Relaxed surfaces of NaN3Ga3H (P3m1)

Miller indices refer to the conventional cell with roughly a = 3.2 Å, c = 31.7 Å. A slab's termination, or an adsorbate's site, needn't be the most stable one. Unless it was free, the lattice is the bulk crystal's, which may come from another functional.

A (0001) slab (18 Ga, 6 H, 18 N and 6 Na atoms), relaxed in r2SCAN with the first 36 atoms held:
48
Lattice="3.1947 0 0 0 5.5334 0 0 0 46.5175" pbc="T T F"
N 0 0 11.88
N 1.597 2.767 11.88
Ga 0 1.844 12.545
Ga 1.597 4.611 12.545
N 0 1.844 14.535
N 1.597 4.611 14.535
Ga 0 0 15.118
Ga 1.597 2.767 15.118
N 0 0 17.111
N 1.597 2.767 17.111
Ga 0 1.844 17.696
Ga 1.597 4.611 17.696
N 0 1.844 19.693
N 1.597 4.611 19.693
Ga 1.597 0.922 20.292
Ga 0 3.689 20.292
H 1.597 0.922 21.94
H 0 3.689 21.94
Na 0 0 23.392
Na 1.597 2.767 23.392
N 0 1.844 25.023
N 1.597 4.611 25.023
Ga 1.597 0.922 25.689
Ga 0 3.689 25.689
N 1.597 0.922 27.678
N 0 3.689 27.678
Ga 0 1.844 28.261
Ga 1.597 4.611 28.261
N 0 1.844 30.254
N 1.597 4.611 30.254
Ga 1.597 0.922 30.841
Ga 0 3.689 30.841
N 1.597 0.922 32.834
N 0 3.689 32.834
Ga 0 1.844 33.42
Ga 1.597 4.611 33.42
Na 0 0.064 7.7
H 1.597 4.635 8.618
H 0 1.807 8.777
Na 0 3.619 10.033
Na 1.597 0.967 10.155
N 0 1.841 35.411
N 1.597 4.615 35.416
Ga 1.597 0.922 36.037
Ga 0 3.689 35.978
H 0 3.691 37.648
H 1.597 0.916 37.667
Na 1.597 2.785 38.733

A (11-20) slab (63 Ga, 21 H, 63 N and 21 Na atoms), relaxed in r2SCAN:
168
Lattice="5.5334 0 0 0 31.6975 0 0 0 24.4041" pbc="T T F"
H 4.344 13.676 6.555
Na 0.233 15.966 6.768
H 4.078 29.816 6.755
Na 0.158 0.271 6.888
H 2.207 16.825 6.907
Na 3.511 18.892 6.943
N 1.884 1.546 7.447
N 3.732 4.258 7.406
N 1.891 6.858 7.409
N 3.767 9.449 7.416
N 1.962 12.017 7.443
N 5.376 20.073 7.431
N 1.699 22.8 7.407
N 5.394 25.416 7.418
N 1.787 27.995 7.411
Ga 3.72 12.565 7.465
Ga 3.519 28.573 7.536
Ga 2.066 5.016 7.634
Ga 3.567 7.603 7.629
Ga 0.04 23.569 7.641
Ga 1.537 26.153 7.639
Ga 3.465 2.43 7.684
Ga 2.081 10.173 7.659
Ga 1.414 20.974 7.687
Na 2.848 15.855 8.718
H 4.857 16.622 8.669
Na 0.818 18.468 8.868
Na 2.806 31.663 8.913
N 4.646 1.608 8.977
Ga 0.95 2.263 8.959
N 0.955 4.278 9
Ga 4.663 4.866 8.959
N 4.668 6.864 9.001
Ga 0.964 7.453 8.969
N 0.975 9.442 9.016
Ga 4.69 10.048 8.988
N 4.716 12.049 9.003
Ga 1.026 12.67 8.972
H 1.072 14.292 8.951
N 2.62 20.157 8.972
Ga 4.462 20.799 8.956
N 4.466 22.816 8.999
Ga 2.638 23.399 8.963
N 2.644 25.394 9.005
Ga 4.474 25.988 8.995
N 4.546 27.991 9.017
Ga 0.851 28.637 8.98
H 0.863 30.257 8.96
Na 0.031 0.003 10.545
Na 0.072 15.666 10.486
H 1.938 16.869 10.497
N 1.869 1.634 10.61
Ga 3.71 2.287 10.62
N 3.739 4.286 10.6
Ga 1.889 4.866 10.618
N 1.888 6.869 10.603
Ga 3.734 7.457 10.622
N 3.755 9.456 10.607
Ga 1.91 10.052 10.631
N 1.91 12.035 10.61
Ga 3.751 12.636 10.608
H 3.738 14.275 10.558
Na 3.584 18.547 10.551
N 5.386 20.166 10.605
Ga 1.693 20.815 10.618
N 1.717 22.815 10.601
Ga 5.403 23.394 10.62
N 5.405 25.396 10.609
Ga 1.714 25.99 10.625
N 1.744 27.988 10.607
Ga 3.588 28.583 10.622
H 3.615 30.226 10.586
Na 2.774 -0.003 12.202
N 4.645 1.616 12.202
Ga 0.957 2.287 12.202
N 0.959 4.284 12.202
Ga 4.649 4.863 12.202
N 4.664 6.862 12.202
Ga 0.975 7.45 12.202
N 0.976 9.445 12.202
Ga 4.671 10.05 12.202
N 4.68 12.041 12.202
Ga 0.993 12.641 12.202
H 0.977 14.283 12.202
Na 2.812 15.712 12.202
H 4.692 16.839 12.202
Na 0.81 18.516 12.202
N 2.632 20.149 12.202
Ga 4.478 20.815 12.202
N 4.471 22.812 12.202
Ga 2.629 23.393 12.202
N 2.647 25.393 12.202
Ga 4.491 25.981 12.202
N 4.519 27.98 12.202
Ga 0.829 28.596 12.202
H 0.837 30.237 12.202
N 1.869 1.634 13.794
Ga 3.71 2.287 13.784
N 3.739 4.286 13.804
Ga 1.889 4.866 13.786
N 1.888 6.869 13.801
Ga 3.734 7.457 13.782
N 3.755 9.456 13.797
Ga 1.91 10.052 13.773
N 1.91 12.035 13.794
Ga 3.751 12.636 13.796
H 3.738 14.275 13.846
N 5.386 20.166 13.799
Ga 1.693 20.815 13.786
N 1.717 22.815 13.803
Ga 5.403 23.394 13.784
N 5.405 25.396 13.795
Ga 1.714 25.99 13.779
N 1.744 27.988 13.797
Ga 3.588 28.583 13.782
H 3.615 30.226 13.819
Na 0.031 0.003 13.859
Na 0.072 15.666 13.918
H 1.938 16.869 13.907
Na 3.584 18.547 13.853
N 4.646 1.608 15.427
Ga 0.95 2.263 15.445
N 0.955 4.278 15.404
Ga 4.663 4.866 15.445
N 4.668 6.864 15.403
Ga 0.964 7.453 15.435
N 0.975 9.442 15.388
Ga 4.69 10.048 15.416
N 4.716 12.049 15.401
Ga 1.026 12.67 15.432
N 2.62 20.157 15.432
Ga 4.462 20.799 15.448
N 4.466 22.816 15.405
Ga 2.638 23.399 15.441
N 2.644 25.394 15.399
Ga 4.474 25.988 15.409
N 4.546 27.991 15.387
Ga 0.851 28.637 15.424
H 0.863 30.257 15.444
H 1.072 14.292 15.453
Na 0.818 18.468 15.536
Na 2.806 31.663 15.491
Na 2.848 15.855 15.686
H 4.857 16.622 15.735
Ga 3.465 2.43 16.72
Ga 2.081 10.173 16.745
Ga 1.414 20.974 16.717
Ga 2.066 5.016 16.77
Ga 3.567 7.603 16.775
Ga 0.04 23.569 16.763
Ga 1.537 26.153 16.765
Ga 3.72 12.565 16.939
Ga 3.519 28.573 16.868
N 1.884 1.546 16.957
N 3.732 4.258 16.998
N 1.891 6.858 16.996
N 3.767 9.449 16.988
N 1.962 12.017 16.961
N 5.376 20.073 16.973
N 1.699 22.8 16.997
N 5.394 25.416 16.986
N 1.787 27.995 16.993
Na 0.158 0.271 17.516
H 2.207 16.825 17.497
Na 3.511 18.892 17.461
Na 0.233 15.966 17.636
H 4.078 29.816 17.649
H 4.344 13.676 17.849

A (0001) slab (9 Ga, 3 H, 9 N and 3 Na atoms), relaxed in r2SCAN with the first 18 atoms held:
24
Lattice="3.1947 0 0 -1.5973 2.7667 0 0 0 45.0653" pbc="T T F"
N 1.597 0.922 11.696
Ga 0 1.844 12.279
N 0 1.844 14.272
Ga 1.597 0.922 14.859
N 1.597 0.922 16.852
Ga 0 1.844 17.438
N 0 1.844 19.43
Ga 1.597 0.922 20.024
H 1.597 0.922 21.671
Na 0 0 23.125
H 0 1.844 24.299
Na 1.597 0.922 25.965
N 0 0 27.596
Ga 0 1.844 28.261
N 0 1.844 30.25
Ga 0 0 30.833
N 0 0 32.826
Ga 0 1.844 33.412
Na 0 0 7.405
N 0 1.844 9.036
Ga 1.597 0.922 9.711
N 0 1.844 35.347
Ga 1.597 0.922 36.078
H 1.597 0.922 37.621

A (01-13) slab (36 Ga, 12 H, 36 N and 12 Na atoms), relaxed in r2SCAN with the first 38 atoms held:
96
Lattice="3.1947 0 0 -1.5973 32.7662 0 0 0 26.2044" pbc="T T F"
N 1.597 26.69 11.154
N 0 7.572 11.393
N 0 29.421 11.392
H 1.597 17.973 11.529
N 1.597 10.301 11.632
Ga 1.597 24.761 11.659
H 1.597 31.828 11.715
Ga 0 5.644 11.898
Ga 0 27.489 11.898
Na 0 19.819 11.999
Ga 1.597 8.373 12.136
Ga 1.597 30.234 12.132
Na 1.597 0.7 12.239
N 1.597 21.629 12.479
N 0 2.512 12.718
N 0 24.431 12.698
N 1.597 13.263 12.763
N 1.597 5.314 12.938
H 0 15.664 13.087
Ga 0 22.506 13.202
Ga 1.597 11.336 13.267
Ga 1.597 3.389 13.442
Ga 0 14.071 13.504
Na 1.597 17.305 13.611
N 0 27.39 13.83
N 1.597 8.273 14.069
N 1.597 30.122 14.068
H 0 18.674 14.206
N 0 11.002 14.308
Ga 0 25.462 14.335
H 0 32.529 14.391
Ga 1.597 6.345 14.574
Ga 1.597 28.19 14.574
Na 1.597 20.52 14.676
Ga 0 9.074 14.813
Ga 0 30.935 14.809
Na 0 1.401 14.915
N 0 22.33 15.155
N 1.597 11.926 7.492
H 0 14.347 7.729
Na 1.597 15.893 7.851
Ga 0 12.749 8.045
Ga 1.597 10.239 8.158
H 0 17.31 8.453
N 0 25.998 8.549
N 1.597 6.871 8.767
Na 1.597 19.388 8.873
N 1.597 28.765 8.884
N 0 9.595 8.957
Ga 1.597 26.884 9.059
H 0 31.207 9.068
Na 0 0.122 9.236
Ga 0 24.329 9.228
Ga 1.597 5.172 9.446
Ga 0 7.658 9.372
Ga 0 29.607 9.388
N 0 20.838 9.843
N 1.597 23.647 10.01
N 1.597 1.741 10.083
N 0 12.608 10.103
N 0 4.548 10.245
H 1.597 15.021 10.409
Ga 1.597 21.714 10.468
Ga 0 10.715 10.616
Ga 0 2.576 10.699
Na 0 16.779 10.655
Ga 1.597 13.427 10.788
N 1.597 3.259 15.43
N 1.597 25.142 15.379
N 0 13.978 15.486
N 0 6.086 15.624
Ga 1.597 23.216 15.81
Ga 0 12.031 15.881
Ga 0 4.128 16.073
Ga 1.597 14.159 16.538
Na 0 18.233 16.581
N 1.597 28.099 16.589
N 0 9.118 16.838
N 0 30.848 16.8
N 1.597 11.91 16.938
Ga 0 28.979 17.001
H 0 0.515 17.058
H 1.597 19.473 17.087
Ga 1.597 26.154 17.098
Ga 1.597 10.037 17.247
Ga 0 7.116 17.344
Na 0 21.232 17.539
Ga 1.597 31.702 17.676
Na 1.597 2.093 17.82
H 1.597 15.131 17.753
N 1.597 23.013 17.855
N 0 25.826 18.035
N 0 3.953 18.11
Ga 0 23.997 18.204
N 1.597 6.776 18.266
Ga 1.597 4.934 18.443

A (01-11) slab (36 Ga, 12 H, 36 N and 12 Na atoms), relaxed in r2SCAN with the first 40 atoms held:
96
Lattice="3.1947 0 0 -1.5973 31.818 0 0 0 25.4214" pbc="T T F"
N 0 7.156 10.615
Ga 0 5.171 10.788
N 0 25.801 10.839
H 1.597 14.607 10.89
Ga 1.597 12.967 11.033
Ga 0 23.815 11.012
N 0 1.945 11.07
N 1.597 9.806 11.309
N 0 20.59 11.294
Ga 1.597 7.821 11.482
N 1.597 28.454 11.533
Na 0 16.137 11.682
Ga 1.597 26.464 11.707
N 1.597 4.671 11.757
Ga 1.597 2.689 11.93
N 1.597 23.315 11.982
Ga 1.597 21.333 12.155
H 0 30.772 12.256
Ga 0 29.131 12.4
H 1.597 17.386 12.499
N 1.597 12.535 12.922
Na 0 0.481 13.049
Ga 1.597 10.551 13.096
Na 0 19.126 13.273
N 1.597 7.397 13.371
Ga 1.597 5.411 13.544
H 0 14.848 13.646
N 1.597 26.041 13.595
N 1.597 2.185 13.826
Ga 0 13.208 13.789
Ga 1.597 24.056 13.768
N 1.597 20.831 14.05
N 0 10.047 14.065
Ga 0 8.062 14.239
N 0 28.694 14.289
Na 1.597 16.377 14.439
N 0 4.911 14.514
Ga 0 26.705 14.463
Ga 0 2.929 14.687
N 0 23.555 14.738
Na 0 19.808 7.02
Na 0 0.16 7.428
N 1.597 12.077 7.501
N 1.597 6.88 7.907
Ga 1.597 10.303 7.872
H 0 14.419 8.128
N 1.597 25.572 8.13
Ga 0 12.796 8.188
Ga 1.597 5.09 8.292
N 1.597 1.584 8.352
N 0 9.534 8.548
N 1.597 20.39 8.502
Ga 1.597 23.818 8.547
Ga 0 7.557 8.634
Na 1.597 15.819 8.791
Ga 0 26.361 8.789
N 0 28.254 8.861
N 0 4.345 8.975
Ga 0 2.324 9.115
N 0 23.027 9.206
Ga 0 21.056 9.38
H 1.597 30.578 9.496
Ga 1.597 28.914 9.562
H 0 17.02 9.655
N 0 12.306 10.193
Na 1.597 0.149 10.283
Na 1.597 18.82 10.335
Ga 0 10.36 10.369
Ga 0 21.55 14.861
Ga 1.597 29.39 15.117
H 1.597 31.016 15.17
H 0 17.313 15.534
N 0 12.774 15.717
Ga 0 10.788 15.798
Na 1.597 0.711 16.16
N 0 7.746 16.225
Ga 0 5.695 16.373
N 0 26.249 16.416
Na 1.597 19.157 16.563
Ga 0 24.225 16.592
N 0 2.473 16.654
Ga 1.597 8.582 16.791
N 1.597 10.474 16.805
Ga 1.597 12.805 16.781
N 0 21.05 16.825
Ga 1.597 26.979 17.009
Ga 1.597 3.392 17.143
N 1.597 28.879 17.086
N 1.597 5.232 17.244
Ga 1.597 21.938 17.341
N 1.597 23.786 17.478
Na 0 16.625 17.927
Ga 0 29.576 17.971
H 0 31.154 18.119
H 1.597 13.501 18.165
H 1.597 17.707 18.264
